Relaxed surfaces of Zr5Si3N (P63/mcm)

Miller indices refer to the conventional cell with roughly a = 7.9 Å, c = 5.6 Å. A slab's termination, or an adsorbate's site, needn't be the most stable one. Unless it was free, the lattice is the bulk crystal's, which may come from another functional.

A (11-22) slab (10 N, 30 Si and 50 Zr atoms), relaxed in r2SCAN:
90
Lattice="9.7074 0 0 0 13.7185 0 0 0 25.583" pbc="T T F"
Si 6.899 0 7.734
Zr 1.818 1.586 7.917
Zr 1.818 12.132 7.917
Si 5.863 4.104 8.015
Si 5.863 9.614 8.015
Zr 7.94 2.421 8.078
Zr 3.176 4.559 8.07
Zr 3.176 9.16 8.07
Zr 7.94 11.297 8.078
N 3.244 0 8.177
Zr 6.011 6.859 8.278
Si 0.552 4.053 8.44
Zr 0.525 6.859 8.449
Si 0.552 9.666 8.44
N 8.043 6.859 8.47
Si 9.309 0 8.609
Zr 4.841 1.573 8.876
Zr 4.841 12.145 8.876
Si 3.317 6.859 9.497
Zr 8.156 5.202 9.924
Zr 8.156 8.516 9.924
Si 2.733 2.773 10.242
Si 2.733 10.946 10.242
N 4.85 0 10.519
Zr 9.683 2.193 10.454
Zr 4.796 4.637 10.514
N 0.06 6.859 10.512
Zr 4.796 9.082 10.514
Zr 9.683 11.525 10.454
Zr 2.589 0 10.551
Zr 7.201 0 10.616
Si 6.942 2.771 10.658
Si 6.942 10.948 10.658
Zr 1.616 5.248 11.136
Zr 1.616 8.47 11.136
Si 6.3 6.859 11.255
Si 0.216 0 12.109
Zr 4.929 1.613 12.196
Zr 4.929 12.105 12.196
Si 9.223 4.079 12.525
Si 9.223 9.64 12.525
Zr 9.022 6.859 12.684
N 6.49 0 12.791
Zr 1.636 2.297 12.791
Zr 6.49 4.543 12.791
N 1.636 6.859 12.791
Zr 6.49 9.175 12.791
Zr 1.636 11.422 12.791
Zr 3.958 6.859 12.899
Si 3.757 4.079 13.058
Si 3.757 9.64 13.058
Zr 8.051 1.613 13.387
Zr 8.051 12.105 13.387
Si 3.056 0 13.474
Si 6.68 6.859 14.328
Zr 1.657 5.248 14.447
Zr 1.657 8.47 14.447
Si 6.039 2.771 14.925
Si 6.039 10.948 14.925
Zr 0.684 0 15.032
Zr 5.779 0 14.967
N 8.13 0 15.064
Zr 3.297 2.193 15.129
Zr 8.185 4.637 15.069
N 3.213 6.859 15.071
Zr 8.185 9.082 15.069
Zr 3.297 11.525 15.129
Si 0.539 2.773 15.341
Si 0.539 10.946 15.341
Zr 4.824 5.202 15.659
Zr 4.824 8.516 15.659
Si 9.663 6.859 16.086
Zr 8.14 1.573 16.707
Zr 8.14 12.145 16.707
Si 3.672 0 16.974
Si 2.721 4.053 17.143
Zr 2.748 6.859 17.134
N 4.938 6.859 17.113
Si 2.721 9.666 17.143
Zr 6.969 6.859 17.305
N 0.028 0 17.406
Zr 5.04 2.421 17.505
Zr 0.096 4.559 17.513
Zr 0.096 9.16 17.513
Zr 5.04 11.297 17.505
Si 7.117 4.104 17.568
Si 7.117 9.614 17.568
Zr 1.455 1.586 17.666
Zr 1.455 12.132 17.666
Si 6.081 0 17.849

A (21-31) slab (10 N, 30 Si and 50 Zr atoms), relaxed in r2SCAN with the first 31 atoms held:
90
Lattice="9.7074 0 0 3.259 13.346 0 0 0 26.402" pbc="T T F"
Si 8.598 0.054 11.109
Zr 8.81 7.921 11.069
Zr 9.678 11.167 11.147
Si 5.367 2.684 11.174
Zr 4.882 12.96 11.423
Zr 6.433 5.593 11.541
Zr 9.721 4.717 11.815
Si 11.544 9.21 11.841
N 8.113 9.821 12.207
Zr 3.245 1.578 12.599
Si 4.681 10.432 12.573
Zr 6.533 0.703 12.873
Zr 1.636 6.681 12.992
Si 7.6 3.611 13.24
Si 4.369 6.241 13.305
Zr 6.547 8.474 13.268
Zr 7.415 11.72 13.345
N 9.735 11.785 13.384
Zr 12.055 11.85 13.423
Zr 9.665 1.75 13.5
Si 2.135 3.982 13.463
Si 8.612 6.613 13.528
Zr 4.868 3.542 13.776
Zr 9.678 9.521 13.895
Zr 3.259 8.646 14.169
Si 5.082 13.138 14.195
N 8.099 0.403 14.561
Si 4.667 1.014 14.927
Zr 6.49 5.506 14.953
Zr 9.778 4.631 15.227
Zr 4.882 10.61 15.345
N 1.561 1.985 7.919
Si 7.975 2.83 8.028
Zr 9.617 6.835 8.012
Zr 8.286 11.772 8.243
Zr 3.334 6.23 8.369
Si 4.244 8.904 8.532
Zr 9.838 0.748 8.64
Zr 1.038 3.84 8.636
Si 8.463 9.175 8.643
Si 10.979 11.913 8.623
N 3.325 4.058 8.682
Zr 5.538 4.023 8.848
Si 5.699 12.246 8.941
Zr 6.43 7.29 8.983
Zr 11.227 9.118 8.968
Zr 3.219 1.72 9.107
Zr 6.441 0.83 9.341
Si 8.163 5.049 9.319
N 4.871 5.91 9.91
Zr 3.323 10.971 10.146
Si 11.185 6.566 10.237
Zr 6.568 10.127 10.518
Zr 8.094 2.704 10.724
Si 7.555 12.925 10.725
Si 1.169 2.353 10.97
Zr 3.321 4.571 10.984
Zr 4.152 7.816 11.062
N 6.486 7.816 11.065
Zr 7.363 2.275 15.63
Si 10.855 7.535 15.624
Zr 9.792 12.385 15.615
Zr 2.349 2.416 15.711
N 9.723 2.412 15.705
Zr 3.178 5.652 15.773
Si 7.704 10.296 15.752
Si 5.317 7.879 15.87
Zr 8.105 7.559 16.034
Si 11.909 10.633 16.044
Zr 9.639 0.083 16.268
Si 5.013 3.676 16.523
Zr 6.385 12.619 16.633
N 1.649 4.344 16.872
Si 8.048 5.196 17.422
Zr 3.197 8.428 17.526
Zr 9.78 9.36 17.471
Zr 4.961 1.123 17.785
Zr 9.764 2.941 17.781
Si 4.035 11.19 17.874
Zr 10.654 6.196 17.961
Zr 5.472 6.271 18.033
Zr 6.41 9.502 18.023
Si 7.72 1.062 18.11
Si 8.421 11.594 18.074
N 3.237 6.264 18.15
Si 2.249 1.347 18.254
Zr 3.154 4.003 18.417
Zr 11.15 11.803 18.508
Zr 6.57 3.425 18.719
Si 8.091 7.396 18.756

A (10-10) slab (4 N, 12 Si and 20 Zr atoms), relaxed in r2SCAN:
36
Lattice="5.6126 0 0 0 7.9204 0 0 0 27.4221" pbc="T T F"
Si 1.403 2.326 7.551
Si 4.209 5.594 7.551
Zr 0 0 7.971
Zr 2.806 0 7.971
Zr 4.209 3.065 8.681
Zr 1.403 4.856 8.681
Si 4.209 0.745 10.246
Si 1.403 7.175 10.246
Zr 1.403 2.124 10.303
N 0 3.96 10.283
N 2.806 3.96 10.283
Zr 4.209 5.796 10.303
Zr 4.209 3.021 11.895
Zr 1.403 4.899 11.895
Zr 0 0 12.548
Zr 2.806 0 12.548
Si 1.403 2.356 13.066
Si 4.209 5.564 13.066
Si 4.209 1.604 14.356
Si 1.403 6.316 14.356
Zr 0 3.96 14.874
Zr 2.806 3.96 14.874
Zr 1.403 0.939 15.527
Zr 4.209 6.982 15.527
N 0 0 17.139
N 2.806 0 17.139
Zr 4.209 1.836 17.119
Zr 1.403 6.084 17.119
Si 1.403 3.215 17.176
Si 4.209 4.705 17.176
Zr 1.403 0.896 18.741
Zr 4.209 7.025 18.741
Zr 0 3.96 19.451
Zr 2.806 3.96 19.451
Si 4.209 1.634 19.871
Si 1.403 6.286 19.871

A (10-11) slab (12 N, 36 Si and 60 Zr atoms), relaxed in r2SCAN:
108
Lattice="9.7074 0 0 3.2451 14.4627 0 0 0 28.1746" pbc="T T F"
Zr 1.79 0.01 7.724
N 3.382 1.301 7.68
Zr 4.644 3.035 7.897
Zr 4.732 6.533 8.215
Zr 11.268 13.868 8.181
Si 9.577 1.729 8.467
Si 6.388 8.936 8.524
Si 2.709 4.744 8.617
Si 6.689 4.729 8.723
Zr 6.46 11.576 8.743
Zr 4.79 0.121 8.836
Si 9.271 12.107 8.766
Zr 9.417 4.457 8.992
Zr 1.729 7.36 8.965
Si 3.815 12.239 9.064
N 11.337 9.328 9.697
Zr 2.468 2.175 9.767
N 4.79 2.174 9.827
Zr 9.072 9.445 9.79
Zr 7.166 2.207 9.88
Zr 3.94 9.441 9.863
Zr 6.621 7.021 10.337
Si 5.829 13.834 10.303
Si 9.354 6.755 10.552
Si 10.068 13.963 10.648
Zr 12.788 14.415 10.577
Zr 11.38 11.391 10.678
Si 3.805 6.843 10.841
Zr 4.913 4.227 10.909
Si 6.558 9.811 10.951
Si 9.788 2.657 11.136
Zr 1.626 5.001 11.193
Zr 7.971 12.227 11.211
Zr 4.924 1.19 11.887
N 6.483 2.904 11.924
Zr 11.437 8.383 11.921
N 3.218 10.134 11.883
Zr 4.803 11.81 11.97
Zr 8.075 4.607 12.051
Zr 1.68 0.731 12.592
Si 3.066 3.114 12.644
Zr 8.062 8.021 12.614
Si 9.583 10.378 12.572
Zr 8.055 1.605 13.034
Si 5.981 6.178 12.965
Zr 4.851 8.778 12.977
Si 12.567 13.487 13.165
Zr 9.818 13.044 13.264
Zr 3.245 5.794 13.38
Si 10.176 6.309 13.364
Si 7.063 13.588 13.495
Zr 5.783 3.599 14.025
Zr 2.557 10.823 13.961
N 4.91 10.83 14.032
N 8.085 3.652 14.143
Zr 10.437 3.659 14.213
Zr 7.211 10.882 14.15
Si 5.931 0.893 14.68
Si 2.819 8.173 14.811
Zr 9.75 8.687 14.794
Zr 3.176 1.437 14.911
Si 0.427 0.994 15.01
Zr 4.939 12.876 15.141
Zr 8.143 5.703 15.198
Si 7.013 8.304 15.209
Si 9.928 11.367 15.53
Si 3.412 4.103 15.602
Zr 4.933 6.46 15.561
Zr 11.314 13.75 15.583
Zr 4.919 9.874 16.124
Zr 8.191 2.672 16.205
N 9.777 4.347 16.292
Zr 1.557 6.098 16.254
N 6.511 11.577 16.251
Zr 8.07 13.292 16.287
Zr 5.024 2.254 16.963
Zr 11.369 9.48 16.982
Si 3.206 11.825 17.038
Si 6.436 4.671 17.223
Si 9.19 7.639 17.334
Zr 8.081 10.255 17.266
Si 2.927 0.518 17.526
Zr 1.614 3.09 17.496
Zr 0.206 0.066 17.597
Si 3.64 7.727 17.622
Zr 6.373 7.46 17.837
Si 7.165 0.647 17.871
Zr 9.055 5.041 18.312
Zr 5.828 12.275 18.295
N 8.204 12.307 18.348
Zr 3.922 5.037 18.384
Zr 10.526 12.307 18.408
N 1.657 5.153 18.477
Si 9.179 2.242 19.111
Zr 11.265 7.121 19.209
Zr 3.577 10.025 19.182
Zr 8.204 14.36 19.339
Si 3.723 2.374 19.408
Zr 6.534 2.905 19.432
Si 6.306 9.753 19.452
Si 10.286 9.737 19.557
Si 6.606 5.545 19.65
Si 3.417 12.753 19.708
Zr 1.726 0.613 19.994
Zr 8.262 7.948 19.96
Zr 8.35 11.446 20.278
Zr 7.96 0.008 20.451
N 9.612 13.181 20.494

A (21-32) slab (12 N, 36 Si and 60 Zr atoms), relaxed in r2SCAN:
108
Lattice="9.7074 0 0 3.2172 16.4949 0 0 0 25.791" pbc="T T F"
Zr 4.833 7.603 7.413
Zr 6.764 15.746 7.58
Si 4.718 10.388 7.676
Zr 6.306 0.447 7.928
Si 1.985 7.247 7.892
Zr 6.639 12.267 7.945
N 6.386 2.63 8.078
Si 7.408 7.3 8.107
Si 8.78 14.156 8.125
Zr 8.55 2.611 8.323
Zr 4.125 2.626 8.382
N 8.129 10.73 8.413
Si 4.632 14.348 8.406
Zr 9.699 5.608 8.575
Zr 9.574 9.205 8.633
Zr 6.344 4.798 8.736
Zr 11.585 14.1 8.661
Si 11.486 11.36 8.933
Zr 1.509 0.518 9.305
Si 1.455 3.356 9.254
Zr 3.318 8.948 9.421
Zr 6.578 9.734 9.537
Si 8.437 0.238 9.589
Zr 3.256 5.493 9.685
Si 4.251 0.428 9.951
Zr 8.857 12.037 9.988
N 4.834 3.786 10.067
Si 5.461 7.189 10.061
Zr 4.158 12.119 10.079
N 6.511 12.091 10.062
Si 10.94 7.395 10.334
Zr 6.363 2.156 10.571
Si 8.239 4.239 10.609
Zr 6.408 14.349 10.586
Zr 9.642 15.187 10.615
Zr 8.209 7.026 10.711
Si 11.246 12.858 11.171
Zr 9.751 1.941 11.299
Zr 11.225 10.053 11.302
Zr 3.227 2.819 11.468
Zr 3.269 15.006 11.538
Si 8.495 9.678 11.553
Zr 5.513 5.048 11.886
N 3.209 5.068 11.946
Si 4.252 9.928 11.85
N 4.853 13.349 11.935
Si 2.166 0.26 12.024
Zr 10.593 5.132 12.009
Zr 6.402 11.663 12.276
Si 7.65 0.477 12.396
Zr 3.133 7.32 12.472
Zr 6.356 8.194 12.55
Si 8.257 13.731 12.545
Zr 4.878 0.018 12.615
Zr 8.033 3.177 13.176
Si 7.871 5.959 13.246
Zr 9.772 11.496 13.242
Zr 3.288 12.37 13.319
Si 5.261 2.718 13.395
Zr 9.726 8.027 13.515
Si 1.037 2.935 13.767
N 3.211 14.622 13.845
Zr 5.535 14.557 13.782
N 1.568 6.341 13.856
Si 2.168 9.762 13.941
Zr 10.615 14.641 13.905
Si 7.633 10.011 14.238
Zr 9.684 0.376 14.323
Zr 3.151 4.683 14.253
Zr 3.16 1.254 14.492
Zr 4.903 9.637 14.489
Si 4.882 6.832 14.62
Zr 7.919 12.664 15.08
Zr 6.548 1.038 15.22
Zr 6.486 4.502 15.176
Zr 9.72 5.34 15.205
Si 7.889 15.45 15.182
Si 5.188 12.295 15.457
Zr 2.262 7.571 15.712
N 9.617 7.599 15.729
Si 10.667 12.5 15.73
N 11.294 15.904 15.724
Si 8.66 2.767 15.84
Zr 7.271 7.652 15.803
Zr 3.164 14.197 16.106
Si 4.474 2.957 16.202
Zr 9.55 9.955 16.254
Zr 3.103 10.741 16.37
Zr 1.694 2.677 16.486
Si 4.966 16.334 16.537
Si 4.642 8.329 16.858
Zr 4.543 5.59 17.13
Zr 9.784 14.891 17.055
Zr 6.554 10.485 17.158
Zr 6.429 14.082 17.216
Zr 8.786 0.568 17.409
Si 1.789 5.341 17.386
N 7.999 8.96 17.378
Zr 4.361 0.584 17.469
N 6.525 0.565 17.713
Si 7.348 5.534 17.666
Si 8.72 12.389 17.684
Zr 9.489 7.423 17.846
Zr 6.605 2.748 17.863
Si 4.435 12.443 17.899
Si 11.41 9.301 18.115
Zr 9.364 3.944 18.211
Zr 11.295 12.087 18.378

A (11-21) slab (8 N, 24 Si and 40 Zr atoms), relaxed in r2SCAN with the first 26 atoms held:
72
Lattice="9.7074 0 0 0.0139 9.7074 0 0 0 27.0809" pbc="T T F"
Si 5.381 5.373 11.241
N 1.636 1.634 11.438
Zr 8.113 4.87 11.438
Zr 4.882 8.106 11.438
Si 7.614 7.603 11.635
Si 7.912 2.138 11.941
Si 2.149 7.909 11.941
Zr 0.071 0.071 12.14
Zr 3.202 0.934 13.003
Zr 0.939 3.201 13.003
Zr 6.49 0.019 13.056
N 3.259 3.254 13.056
Zr 5.579 3.308 13.109
Zr 3.316 5.575 13.109
Zr 0.028 6.49 13.056
Zr 6.447 6.438 13.972
Si 8.313 4.371 14.171
Si 4.383 8.307 14.171
Si 8.626 8.613 14.476
Zr 8.113 1.639 14.674
N 4.882 4.875 14.674
Zr 1.65 8.11 14.674
Si 1.137 1.136 14.871
Si 5.381 1.442 15.177
Si 1.45 5.378 15.177
Zr 3.316 3.311 15.376
Zr 9.534 9.52 7.777
Si 7.712 1.957 7.904
Si 1.968 7.709 7.904
Zr 4.895 1.326 8.127
Si 2.31 2.307 8.148
Zr 1.333 4.893 8.127
Si 4.013 4.007 8.237
N 8.158 8.146 8.495
Si 8.451 4.496 8.603
Si 4.508 8.445 8.603
Zr 6.733 6.723 8.94
Zr 6.292 3.363 9.711
Zr 3.372 6.288 9.711
N 0.035 0.035 9.866
Zr 7.402 0.028 9.86
Zr 2.367 0.094 9.877
Zr 0.097 2.367 9.877
Zr 0.038 7.402 9.86
Zr 3.186 3.182 10.795
Si 5.056 1.156 10.918
Si 1.163 5.055 10.918
Zr 6.425 4.155 16.197
Zr 4.164 6.419 16.197
Zr 9.664 3.286 16.35
N 6.519 6.51 16.28
Zr 8.842 6.526 16.306
Zr 6.539 8.832 16.306
Zr 3.3 9.659 16.35
Zr 9.654 9.64 17.059
Si 7.527 1.768 17.364
Si 1.779 7.524 17.364
Si 1.985 1.982 17.65
Zr 4.778 1.798 17.944
Zr 1.805 4.775 17.944
N 8.148 8.136 17.872
Si 4.571 4.565 18.337
Zr 6.557 6.548 18.425
Si 8.797 4.826 18.626
Si 4.838 8.79 18.626
Zr 9.585 2.128 19.326
Zr 9.657 7.417 19.302
Zr 2.142 9.582 19.326
Zr 7.431 9.646 19.302
Zr 6.761 3.344 19.444
Zr 3.353 6.756 19.444
N 9.672 9.658 19.6

A (20-21) slab (8 N, 24 Si and 40 Zr atoms), relaxed in r2SCAN with the first 26 atoms held:
72
Lattice="7.9204 0 0 3.9602 13.155 0 0 0 26.5275" pbc="T T F"
Si 3.212 8.381 11.158
Zr 6.071 8.381 11.158
Zr 6.996 11.611 11.255
Zr 7.92 0.01 11.402
Si 2.354 1.466 11.711
N 7.92 9.578 11.89
Si 1.606 4.536 12.068
Zr 3.96 5.992 12.378
Zr 8.845 7.546 12.525
Si 4.709 10.776 12.621
Zr 9.77 10.776 12.621
Zr 4.885 0.851 12.718
Zr 7.92 2.405 12.865
Si 5.566 3.86 13.174
N 7.92 11.973 13.353
Si 6.315 6.931 13.532
Zr 3.96 8.386 13.841
Zr 6.996 9.941 13.988
Zr 2.111 0.015 14.085
Si 7.172 0.015 14.085
Zr 3.035 3.245 14.181
Zr 7.92 4.8 14.329
Si 2.354 6.255 14.638
N 3.96 1.213 14.816
Si 9.526 9.326 14.995
Zr 3.96 10.781 15.304
N 7.554 2.297 7.764
Si 10.149 10.804 7.95
Zr 7.604 11.626 8.045
Zr 6.995 0.425 8.274
Zr 6.171 3.682 8.305
Si 3.366 3.754 8.364
Zr 3.825 8.17 8.464
Zr 7.095 6.834 8.59
Si 6.245 9.433 8.615
N 7.922 4.869 9.003
Si 5.575 13.061 9.171
Zr 4.02 1.178 9.386
Zr 0.977 2.831 9.355
Si 4.688 5.838 9.541
Zr 1.855 5.938 9.767
Zr 8.839 9.229 9.844
Zr 4.133 10.752 9.83
Si 9.498 12.034 10.095
N 7.925 7.16 10.497
Si 6.35 2.153 10.597
Zr 4.003 3.561 10.973
Zr 6.98 5.139 11.146
Zr 8.829 12.289 15.43
Zr 5.804 2.374 15.47
Si 0.749 2.37 15.557
Zr 4.9 5.65 15.552
Zr 7.869 7.242 15.731
N 3.954 3.649 16.211
Si 5.485 8.622 16.19
Si 6.347 11.875 16.584
Zr 7.732 -0.001 16.894
Zr 3.043 1.547 16.86
Zr 2.09 4.832 16.948
Si 7.196 4.953 17.143
Zr 2.938 7.892 17.068
Zr 7.864 9.571 17.384
Si 10.304 10.787 17.577
N 3.962 5.975 17.769
Si 5.635 1.356 18.066
Zr 4.787 3.951 18.101
Zr 8.053 2.605 18.224
Zr 5.777 7.044 18.317
Si 8.548 6.965 18.327
Zr 4.964 10.388 18.374
Zr 8.259 12.298 18.625
Si 5.7 13.075 18.745
